Relaxed surfaces of Ta7N12Na3 (C2/m)

Miller indices refer to the conventional cell with roughly a = 5.4 Å, b = 9.3 Å, c = 10.7 Å, beta = 99.6°. A slab's termination, or an adsorbate's site, needn't be the most stable one. Unless it was free, the lattice is the bulk crystal's, which may come from another functional.

A (001) slab (24 N, 6 Na and 14 Ta atoms), relaxed in r2SCAN with the first 14 atoms held:
44
Lattice="5.3628 0 0 0.0192 9.2996 0 0 0 25.4641" pbc="T T F"
N 1.741 0.124 11.422
N 4.603 1.571 11.422
N 1.762 3.045 11.418
N 4.432 4.774 11.422
N 1.931 6.221 11.422
N 4.453 7.695 11.418
Ta 0.922 1.593 12.732
Ta 3.613 6.243 12.732
N 0.082 0.141 14.046
N 2.604 1.615 14.042
N 0.103 3.062 14.042
N 2.773 4.791 14.046
N 5.295 6.265 14.042
N 2.794 7.712 14.042
Na 4.568 1.657 7.523
Na 2.558 4.715 7.513
Na 4.589 7.708 7.523
N 3.608 6.242 9.139
N 3.604 0.01 9.166
N 0.873 1.587 9.17
N 3.556 3.124 9.186
N 0.932 4.644 9.238
N 0.886 7.762 9.218
Ta 2.598 1.494 10.087
Ta 5.365 6.151 10.148
Ta 2.652 7.705 10.127
Ta 5.3 3.09 10.186
Ta 5.31 9.214 10.425
Ta 2.617 4.539 10.465
Ta 1.916 3.272 15.04
Ta 4.609 7.947 14.999
Ta 1.907 0.096 15.278
Ta 4.574 4.781 15.337
Ta 1.861 6.335 15.316
Ta 4.609 1.692 15.377
N 0.978 4.724 16.246
N 0.932 7.842 16.226
N 3.65 0.062 16.278
N 0.971 1.6 16.295
N 3.602 3.176 16.298
N 3.618 6.244 16.325
Na 2.639 1.529 17.941
Na 2.637 4.778 17.941
Na 4.668 7.771 17.952

A (001) slab (12 N, 3 Na and 7 Ta atoms), relaxed in r2SCAN with the first 7 atoms held:
22
Lattice="5.3628 0 0 2.6718 4.6498 0 0 0 23.747" pbc="T T F"
Ta 2.665 1.542 10.231
Ta 5.37 3.108 10.231
Ta 2.702 4.597 10.349
N 3.622 0.124 11.422
N 6.123 1.571 11.422
N 3.6 3.045 11.418
Ta 4.441 1.593 12.732
Na 3.583 0.03 7.5
Na 6.223 1.558 7.5
Na 3.554 3.125 7.491
N 1.775 0.021 9.148
N 4.444 1.587 9.133
N 7.132 3.121 9.148
N 5.267 0.165 13.949
N 2.795 1.586 13.955
N 5.267 3.016 13.955
Ta 3.564 0.021 15.218
Ta 6.24 1.57 15.218
Ta 3.563 3.109 15.256
N 1.774 0.03 16.101
N 7.125 3.126 16.101
N 4.451 1.575 16.174

A (101) slab (60 N, 15 Na and 35 Ta atoms), relaxed in r2SCAN:
110
Lattice="9.283 0 0 0 12.7917 0 0 0 24.2371" pbc="T T F"
Na 1.497 7.778 7.315
Na 7.786 7.778 7.315
N 0 5.651 7.365
Na 4.642 7.922 7.418
N 0 9.927 7.373
N 3.085 9.948 7.412
N 6.198 9.948 7.412
N 3.238 3.121 7.472
N 6.045 3.121 7.472
Ta 1.555 11.137 7.638
Ta 7.728 11.137 7.638
N 0 12.62 7.633
N 3.23 12.78 7.665
N 6.053 12.78 7.665
Ta 4.642 1.523 7.772
Ta 1.504 4.315 7.816
Ta 7.779 4.315 7.816
Ta 4.642 11.164 7.807
N 0 3.069 7.909
N 3.124 5.896 7.87
N 6.159 5.896 7.87
Ta 4.642 4.466 7.992
Ta 0 0.079 9.495
N 1.555 11.358 9.592
N 7.728 11.358 9.592
N 4.642 1.382 9.685
N 4.642 11.312 9.71
N 1.472 4.614 9.763
N 7.811 4.614 9.763
Ta 2.982 6.134 9.829
Ta 6.301 6.134 9.829
Na 0 9.361 9.808
Ta 2.973 0.073 9.869
Ta 6.31 0.073 9.869
N 1.505 1.481 9.919
N 7.778 1.481 9.919
Na 3.05 9.412 9.867
Na 6.233 9.412 9.867
N 4.642 4.651 9.971
N 1.537 7.478 9.99
N 4.642 7.541 10.025
N 7.746 7.478 9.99
Ta 0 2.92 10.066
Ta 0 6.093 10.172
N 3.142 0.08 11.892
N 6.141 0.08 11.892
N 0 0.144 12.025
Ta 1.513 1.498 12.028
Ta 7.77 1.498 12.028
N 3.223 6.106 11.986
N 6.06 6.106 11.986
Ta 4.642 7.638 11.973
N 0 3.052 12.131
Ta 4.642 4.544 12.119
N 0 6.037 12.107
Na 1.485 10.94 12.119
Na 4.642 10.94 12.119
Na 7.798 10.94 12.119
Ta 1.513 7.591 12.209
Ta 7.77 7.591 12.209
N 0 8.944 12.212
Ta 4.642 1.45 12.264
N 3.223 2.982 12.251
N 6.06 2.982 12.251
N 3.142 9.008 12.345
N 6.141 9.008 12.345
Ta 0 2.995 14.065
N 4.642 1.548 14.212
N 1.537 1.61 14.247
N 7.746 1.61 14.247
Ta 0 6.169 14.171
N 4.642 4.437 14.266
N 1.505 7.607 14.318
N 7.778 7.607 14.318
Ta 2.982 2.955 14.408
Ta 6.301 2.955 14.408
Ta 2.973 9.015 14.368
Ta 6.31 9.015 14.368
Na 0 12.519 14.429
Na 3.05 12.468 14.37
Na 6.233 12.468 14.37
N 1.472 4.474 14.474
N 7.811 4.474 14.474
N 4.642 10.568 14.527
N 4.642 7.707 14.552
N 1.555 10.522 14.645
N 7.728 10.522 14.645
Ta 0 9.01 14.742
Ta 4.642 4.622 16.245
N 0 6.019 16.328
N 3.124 3.192 16.367
N 6.159 3.192 16.367
Ta 1.504 4.774 16.421
Ta 7.779 4.774 16.421
Ta 4.642 10.716 16.43
Ta 4.642 7.565 16.466
N 3.23 9.1 16.572
N 6.053 9.1 16.572
N 0 9.26 16.604
Ta 1.555 10.743 16.6
Ta 7.728 10.743 16.6
Na 4.642 1.166 16.82
N 3.238 5.967 16.765
N 6.045 5.967 16.765
N 3.085 11.932 16.825
N 6.198 11.932 16.825
Na 1.497 1.31 16.922
Na 7.786 1.31 16.922
N 0 3.437 16.872
N 0 11.953 16.865

A (13-3) slab (60 N, 15 Na and 35 Ta atoms), relaxed in r2SCAN with the first 22 atoms held:
110
Lattice="9.2996 0 0 -3.0714 12.7425 0 0 0 24.2453" pbc="T T F"
N 9.283 0.045 11.896
N 3.067 0.055 11.899
N 6.168 0.056 11.901
Ta 4.586 1.431 12.049
Ta 7.641 1.554 12.019
N -0.036 2.853 12.027
Ta 1.502 1.446 12.071
Ta 4.633 4.498 12.123
N 6.101 6.044 12.071
N 3.18 6.056 12.082
Na -1.552 10.869 12.123
Na 1.529 10.852 12.097
Na 4.666 10.887 12.149
N 6.087 2.941 12.163
N 3.166 2.952 12.174
N 0.003 6.143 12.219
Ta 1.626 7.443 12.226
Ta -1.535 7.55 12.174
Ta 4.68 7.565 12.197
N 3.098 8.941 12.345
N 6.199 8.942 12.346
N -0.016 8.951 12.349
Na 1.552 7.869 7.347
N -0.003 9.942 7.345
Na -1.554 7.812 7.396
Na 4.648 7.843 7.44
N 3.101 9.928 7.367
N 6.194 9.798 7.484
N 3.245 3.122 7.591
N 6.047 3.108 7.604
Ta -1.599 11.049 7.704
Ta 4.685 11.06 7.707
N 6.201 12.502 7.705
N 3.215 0.036 7.77
N 6.037 0.022 7.764
N -0.004 3.181 7.849
Ta 1.551 11.112 7.79
Ta 4.634 1.569 7.918
Ta 1.617 4.333 7.914
Ta 7.652 4.309 7.912
N 0.012 5.881 7.866
N 3.09 5.905 7.873
N 6.209 5.882 7.877
Ta 4.641 4.542 8.035
N -1.519 11.208 9.645
N 4.617 11.206 9.65
Ta 9.27 0.042 9.666
N 1.551 11.236 9.7
Ta 2.906 0.007 9.816
N 4.621 1.377 9.829
N 1.486 4.552 9.825
N 7.798 4.558 9.829
Ta 0.021 6.14 9.817
Ta 3.258 12.737 9.843
N 7.745 1.487 9.943
Na 0.017 9.349 9.92
Na 3.087 9.339 9.896
Na 6.197 9.341 9.902
N 1.507 1.486 9.958
Ta -0.014 2.902 9.959
N 4.646 4.626 9.987
Ta 3.084 6.12 9.956
Ta 6.26 6.074 9.978
N -1.544 7.457 10.047
N 4.652 7.449 10.1
N 1.543 7.456 10.051
N 4.614 1.547 14.146
N 1.511 1.539 14.199
N 7.724 1.541 14.194
Ta 3.006 2.922 14.267
Ta 6.182 2.876 14.29
N 4.62 4.371 14.259
Ta -0.019 6.094 14.286
N -1.54 7.51 14.287
N 1.522 7.509 14.303
Na -0.002 12.397 14.343
Na 3.108 12.4 14.349
Na 6.178 12.39 14.325
Ta -0.054 2.856 14.429
N 1.469 4.438 14.416
N 7.78 4.444 14.42
N 4.646 7.619 14.416
Ta 2.937 9.002 14.403
Ta 6.361 8.989 14.429
N 4.644 10.502 14.546
Ta -0.003 8.955 14.579
N -1.585 10.531 14.6
N 1.578 10.533 14.596
Ta 4.626 4.454 16.21
Ta 1.614 4.687 16.333
Ta 7.649 4.664 16.331
Ta 4.633 7.428 16.328
N -0.045 3.115 16.379
N 3.058 3.114 16.368
N 6.176 3.091 16.373
N -0.029 5.815 16.396
N 3.23 8.974 16.481
N 6.051 8.96 16.476
N -0.005 9.237 16.54
Ta 4.644 10.626 16.455
Ta -1.506 10.69 16.541
Ta 1.51 10.678 16.538
N 3.219 5.888 16.642
N 6.022 5.874 16.654
Na 1.521 1.184 16.85
Na 4.618 1.153 16.805
N 0.001 11.941 16.761
Na 7.715 1.127 16.899
N 3.094 11.811 16.879
N 6.198 11.797 16.9
